Relaxed surfaces of MgTe (P63mc)

Miller indices refer to the conventional cell with roughly a = 4.5 Å, c = 7.4 Å. A slab's termination, or an adsorbate's site, needn't be the most stable one. Unless it was free, the lattice is the bulk crystal's, which may come from another functional.

A (10-14) slab (28 Mg and 28 Te atoms), relaxed in r2SCAN+rVV10 with the first 20 atoms held:
56
Lattice="9.1202 0 0 0 17.4545 0 0 0 26.079" pbc="T T F"
Te 2.28 14.265 11.368
Te 6.84 14.265 11.368
Mg 0 15.847 11.64
Mg 4.56 15.847 11.64
Mg 2.28 5.928 12.2
Mg 6.84 5.928 12.2
Te 2.28 3.155 12.488
Te 6.84 3.155 12.488
Te 0 10.691 13.048
Te 4.56 10.691 13.048
Mg 2.28 12.273 13.319
Mg 6.84 12.273 13.319
Mg 0 2.354 13.879
Mg 4.56 2.354 13.879
Te 0 17.035 14.168
Te 4.56 17.035 14.168
Te 2.28 7.117 14.728
Te 6.84 7.117 14.728
Mg 0 8.699 14.999
Mg 4.56 8.699 14.999
Te 9.077 13.815 7.421
Te 4.223 14.052 7.546
Te 2.359 3.923 7.836
Te 6.958 3.879 7.81
Mg 2.172 12.278 7.864
Mg 1.948 15.305 8.57
Mg 6.659 13.189 8.685
Mg 0.084 5.044 8.77
Mg 4.666 4.969 8.772
Te 2.22 9.723 8.798
Te 6.754 10.388 9.001
Mg 7.005 1.603 9.322
Te 0.28 0.224 9.592
Te 4.639 0.363 9.744
Mg 2.432 1.933 9.711
Mg 4.527 9.512 10.191
Mg 9.022 9.561 10.176
Te 4.574 6.74 10.878
Te 9.107 6.781 10.895
Mg 6.853 4.432 15.205
Mg 2.287 4.457 15.282
Mg 2.283 16.102 15.558
Mg 6.839 16.237 15.567
Mg 4.704 11.855 15.808
Mg 8.968 11.858 15.807
Te 6.835 13.497 15.849
Te 2.277 13.232 16.012
Te 0.006 3.515 16.464
Te 4.573 3.515 16.458
Mg 4.544 0.805 17.132
Mg 0.015 0.814 17.153
Te 4.785 9.779 17.547
Te 8.891 9.78 17.545
Mg 2.278 10.609 17.578
Te 2.28 17.111 18.093
Te 6.839 17.208 18.119

A (11-24) slab (16 Mg and 16 Te atoms), relaxed in r2SCAN+rVV10 with the first 10 atoms held:
32
Lattice="7.8983 0 0 0 11.7602 0 0 0 25.8358" pbc="T T F"
Mg 1.316 0.575 11.478
Mg 6.582 6.455 11.478
Te 5.266 4.107 12.205
Te 2.633 9.987 12.205
Mg 2.633 4.687 12.918
Mg 5.266 10.567 12.918
Te 1.316 2.339 13.645
Te 6.582 8.219 13.645
Mg 6.582 2.919 14.357
Mg 1.316 8.799 14.357
Te 6.889 2.81 7.639
Te 1.212 9.684 7.724
Mg 0.589 0.574 8.146
Mg 0.985 3.92 9.096
Mg 6.837 9.392 9.127
Te 5.154 7.338 9.23
Te 2.731 1.824 9.414
Mg 2.695 8.464 9.832
Mg 5.416 2.413 9.951
Te 6.584 11.71 10.75
Te 1.343 6.043 10.754
Te 2.652 6.394 15.056
Te 5.221 0.607 15.23
Mg 2.34 0.88 15.875
Mg 5.214 7.188 15.989
Te 6.556 4.676 16.538
Mg 1.412 4.53 16.604
Te 1.423 10.251 16.649
Mg 6.632 10.27 16.735
Mg 4.877 2.671 17.199
Te 2.406 2.554 18.142
Te 5.082 8.712 18.132

A (10-14) slab (28 Mg and 28 Te atoms), relaxed in r2SCAN+rVV10 with the first 20 atoms held:
56
Lattice="9.1202 0 0 0 17.4545 0 0 0 26.079" pbc="T T F"
Te 0 0.384 11.08
Te 4.56 0.384 11.08
Mg 2.28 1.966 11.351
Mg 6.84 1.966 11.351
Mg 0 9.502 11.911
Mg 4.56 9.502 11.911
Te 0 6.729 12.2
Te 4.56 6.729 12.2
Te 2.28 14.265 12.76
Te 6.84 14.265 12.76
Mg 0 15.847 13.031
Mg 4.56 15.847 13.031
Mg 2.28 5.928 13.591
Mg 6.84 5.928 13.591
Te 2.28 3.155 13.879
Te 6.84 3.155 13.879
Te 0 10.691 14.439
Te 4.56 10.691 14.439
Mg 2.28 12.273 14.711
Mg 6.84 12.273 14.711
Te 2.279 0.248 7.042
Te 4.564 7.457 7.646
Te 9.09 7.505 7.632
Mg 2.281 8.46 8.616
Mg 6.813 8.551 8.597
Mg 0.561 16.54 8.628
Mg 3.995 16.537 8.629
Te 4.573 13.854 8.706
Te 9.096 13.862 8.69
Mg 9.063 5.202 9.157
Te 6.767 3.802 9.353
Te 2.289 3.961 9.516
Mg 4.575 5.434 9.578
Mg 2.268 13.095 9.891
Mg 6.841 13.171 9.989
Te 2.27 10.386 10.654
Te 6.849 10.424 10.67
Mg 9.112 7.853 14.907
Mg 0.001 2.305 15.276
Mg 4.559 2.309 15.295
Mg 2.266 15.475 15.518
Mg 6.854 15.483 15.536
Te 4.559 16.926 15.635
Te 0.001 16.951 15.617
Te 2.248 7.047 16.151
Te 6.86 7.047 16.157
Mg 4.554 8.565 16.533
Mg 2.26 4.396 16.968
Mg 6.859 4.408 17.001
Mg 0.003 11.86 17.058
Te 2.262 13.337 17.314
Te 6.858 13.331 17.314
Mg 4.557 11.689 17.422
Te 0.001 3.196 17.857
Te 4.558 3.261 17.855
Te 4.548 9.623 18.973
